Relaxed surfaces of CoIr (P63/mmc)

Miller indices refer to the conventional cell with roughly a = 2.6 Å, c = 8.4 Å. A slab's termination, or an adsorbate's site, needn't be the most stable one. Unless it was free, the lattice is the bulk crystal's, which may come from another functional.

A (0001) slab (4 Co and 4 Ir atoms, net moment 10.7 μB), relaxed in r2SCAN with the first 4 atoms held:
8
Lattice="2.6692 0 0 -1.3346 2.3116 0 0 0 28.9851" pbc="T T F"
Co 0 0 11.35
Ir 0 1.541 13.445
Co 0 0 15.54
Ir 1.335 0.771 17.635
Co 0 0 7.207
Ir 1.335 0.771 9.24
Co 0 0 19.763
Ir 0 1.541 21.8

A (10-10) slab (10 Co and 10 Ir atoms, net moment 26.4 μB), relaxed in r2SCAN:
20
Lattice="2.6692 0 0 0 8.38 0 0 0 25.1075" pbc="T T F"
Ir 0 6.285 7.282
Co 1.335 4.22 8.136
Co 1.335 8.35 8.136
Ir 0 2.095 8.634
Ir 1.335 6.285 9.559
Co 0 4.193 10.285
Co 0 8.377 10.285
Ir 1.335 2.095 10.936
Ir 0 6.285 11.856
Co 1.335 0 12.554
Co 1.335 4.19 12.554
Ir 0 2.095 13.251
Ir 1.335 6.285 14.171
Co 0 0.003 14.823
Co 0 4.187 14.823
Ir 1.335 2.095 15.549
Ir 0 6.285 16.474
Co 1.335 0.03 16.972
Co 1.335 4.16 16.972
Ir 0 2.095 17.825

A (10-11) slab (20 Co and 20 Ir atoms, net moment 52.9 μB), relaxed in r2SCAN:
40
Lattice="2.6692 0 0 0 17.386 0 0 0 25.4619" pbc="T T F"
Co 0 17.261 7.501
Ir 1.335 6.159 8.151
Ir 0 14.868 8.162
Ir 1.335 1.798 8.422
Co 1.335 12.675 8.443
Co 0 3.972 8.459
Ir 0 10.545 8.463
Co 0 8.02 9.33
Co 1.335 16.69 9.453
Ir 0 5.637 10.358
Ir 1.335 14.309 10.375
Co 0 12.07 10.494
Ir 0 1.203 10.638
Co 1.335 3.419 10.561
Ir 1.335 9.848 10.621
Co 1.335 7.448 11.665
Co 0 16.142 11.654
Ir 1.335 5.019 12.585
Ir 0 13.708 12.599
Co 0 2.81 12.731
Co 1.335 11.503 12.731
Ir 1.335 0.601 12.877
Ir 0 9.298 12.863
Co 0 6.864 13.808
Co 1.335 15.558 13.797
Ir 0 4.417 14.824
Ir 1.335 13.158 14.841
Co 1.335 2.201 14.901
Co 0 10.935 14.968
Ir 1.335 8.697 15.087
Ir 0 17.368 15.104
Co 1.335 6.316 16.009
Co 0 14.986 16.132
Co 0 1.648 17.003
Ir 1.335 3.821 17.04
Co 1.335 10.33 17.019
Ir 0 12.46 16.998
Ir 0 8.137 17.3
Ir 1.335 16.846 17.311
Co 0 5.744 17.961

A (10-12) slab (12 Co and 12 Ir atoms, net moment 31.7 μB), relaxed in r2SCAN:
24
Lattice="2.6692 0 0 0 9.5707 0 0 0 25.1148" pbc="T T F"
Ir 1.335 1.483 7.188
Co 0 3.563 7.662
Co 1.335 8.289 7.666
Ir 1.335 5.788 7.852
Ir 0 0.316 9.134
Co 1.335 2.518 9.516
Co 0 7.264 9.536
Ir 0 4.731 9.888
Ir 1.335 8.804 11.171
Co 0 1.412 11.575
Co 1.335 6.204 11.575
Ir 1.335 3.616 11.903
Ir 0 7.709 13.212
Co 1.335 0.342 13.54
Co 0 5.121 13.539
Ir 0 2.521 13.943
Ir 1.335 6.594 15.226
Co 1.335 4.061 15.579
Co 0 8.807 15.598
Ir 1.335 1.438 15.981
Ir 0 5.537 17.263
Co 0 3.036 17.448
Co 1.335 7.762 17.453
Ir 0 0.271 17.927

A (20-21) slab (36 Co and 36 Ir atoms, net moment 94.4 μB), relaxed in r2SCAN:
72
Lattice="2.6692 0 0 0 33.8374 0 0 0 24.6247" pbc="T T F"
Ir 1.335 6.286 7.397
Ir 0 23.232 7.351
Co 0 33.764 7.533
Co 1.335 21.078 7.907
Co 0 4.137 7.969
Ir 1.335 1.962 8.184
Ir 0 18.959 8.168
Co 0 8.212 8.513
Ir 1.335 14.531 8.483
Co 1.335 25.143 8.481
Ir 0 31.473 8.513
Co 0 12.402 9.07
Co 1.335 29.337 9.076
Ir 1.335 10.247 9.292
Ir 0 27.183 9.261
Co 0 16.525 9.396
Co 1.335 33.455 9.527
Ir 1.335 22.906 9.612
Ir 0 5.986 9.659
Co 0 20.706 10.016
Co 1.335 3.816 10.109
Ir 1.335 18.516 10.388
Ir 0 1.648 10.456
Co 0 24.892 10.619
Co 1.335 7.968 10.656
Ir 0 14.303 10.75
Ir 1.335 31.23 10.792
Co 1.335 12.145 11.18
Co 0 29.063 11.176
Ir 1.335 26.89 11.55
Ir 0 9.966 11.59
Co 1.335 16.275 11.746
Co 0 33.207 11.797
Ir 1.335 5.69 11.936
Ir 0 22.6 11.875
Co 0 3.521 12.338
Co 1.335 20.436 12.287
Ir 1.335 1.357 12.75
Ir 0 18.267 12.688
Co 1.335 24.587 12.828
Co 0 7.682 12.879
Ir 1.335 13.991 13.034
Ir 0 30.904 13.075
Co 0 11.812 13.444
Co 1.335 28.731 13.449
Ir 0 26.565 13.832
Ir 1.335 9.654 13.874
Co 0 15.989 13.969
Co 1.335 32.902 14.006
Ir 0 5.441 14.237
Ir 1.335 22.308 14.168
Co 0 20.141 14.515
Co 1.335 3.251 14.609
Ir 0 1.051 15.012
Ir 1.335 17.97 14.965
Co 0 24.34 15.098
Co 1.335 7.432 15.229
Ir 0 13.71 15.333
Ir 1.335 30.611 15.364
Co 0 28.457 15.549
Co 1.335 11.555 15.554
Ir 0 9.426 16.142
Co 1.335 15.745 16.111
Ir 1.335 26.321 16.112
Co 0 32.652 16.144
Ir 0 21.995 16.441
Ir 1.335 4.998 16.456
Co 0 2.879 16.718
Co 1.335 19.82 16.656
Co 1.335 24.031 17.091
Ir 0 17.671 17.228
Ir 1.335 0.725 17.273

A (20-23) slab (40 Co and 40 Ir atoms, net moment 105.6 μB), relaxed in r2SCAN:
80
Lattice="2.6692 0 0 0 36.2762 0 0 0 24.9999" pbc="T T F"
Co 0 36.125 7.493
Ir 0 29.321 7.622
Ir 1.335 11.149 7.682
Co 0 13.271 7.9
Ir 1.335 15.479 7.853
Co 1.335 31.436 7.869
Ir 0 33.658 7.852
Co 1.335 8.498 8.444
Co 0 26.641 8.378
Ir 1.335 1.656 8.634
Ir 0 19.82 8.65
Ir 0 24.177 8.828
Co 0 3.81 8.944
Ir 1.335 6.035 8.9
Co 1.335 21.95 8.864
Co 0 17.193 9.22
Co 1.335 35.317 9.343
Ir 1.335 28.378 9.679
Ir 0 10.236 9.752
Co 0 30.607 9.826
Co 1.335 12.47 9.865
Ir 0 14.692 9.985
Ir 1.335 32.839 9.978
Co 0 7.685 10.434
Co 1.335 25.82 10.356
Ir 1.335 18.859 10.707
Ir 0 0.777 10.757
Co 0 21.088 10.835
Co 1.335 2.98 10.951
Ir 0 5.209 11.032
Ir 1.335 23.337 10.959
Co 1.335 16.344 11.48
Co 0 34.496 11.481
Ir 0 27.527 11.825
Ir 1.335 9.386 11.902
Co 0 11.594 12.039
Co 1.335 29.736 11.981
Ir 1.335 13.817 12.121
Ir 0 31.946 12.101
Co 1.335 6.862 12.543
Co 0 24.995 12.457
Ir 0 18.04 12.879
Ir 1.335 36.187 12.899
Co 0 2.121 13.019
Co 1.335 20.263 12.961
Ir 0 22.471 13.098
Ir 1.335 4.331 13.175
Co 0 15.513 13.52
Co 1.335 33.637 13.518
Ir 0 8.521 14.041
Ir 1.335 26.648 13.968
Co 0 28.877 14.049
Co 1.335 10.769 14.165
Ir 1.335 31.08 14.243
Ir 0 12.999 14.293
Co 0 6.037 14.644
Co 1.335 24.172 14.565
Ir 1.335 17.166 15.015
Ir 0 35.295 15.022
Co 0 19.388 15.135
Co 1.335 1.25 15.174
Ir 1.335 21.621 15.247
Ir 0 3.479 15.321
Co 0 32.816 15.657
Co 1.335 14.664 15.78
Co 0 9.908 16.136
Ir 0 25.822 16.099
Co 1.335 28.048 16.056
Ir 1.335 7.68 16.172
Ir 1.335 12.037 16.35
Ir 0 30.201 16.366
Co 1.335 5.216 16.622
Co 0 23.359 16.556
Co 0 0.421 17.131
Ir 0 16.378 17.147
Co 1.335 18.586 17.1
Ir 1.335 34.475 17.148
Ir 0 20.708 17.317
Ir 1.335 2.536 17.378
Co 1.335 32.009 17.506
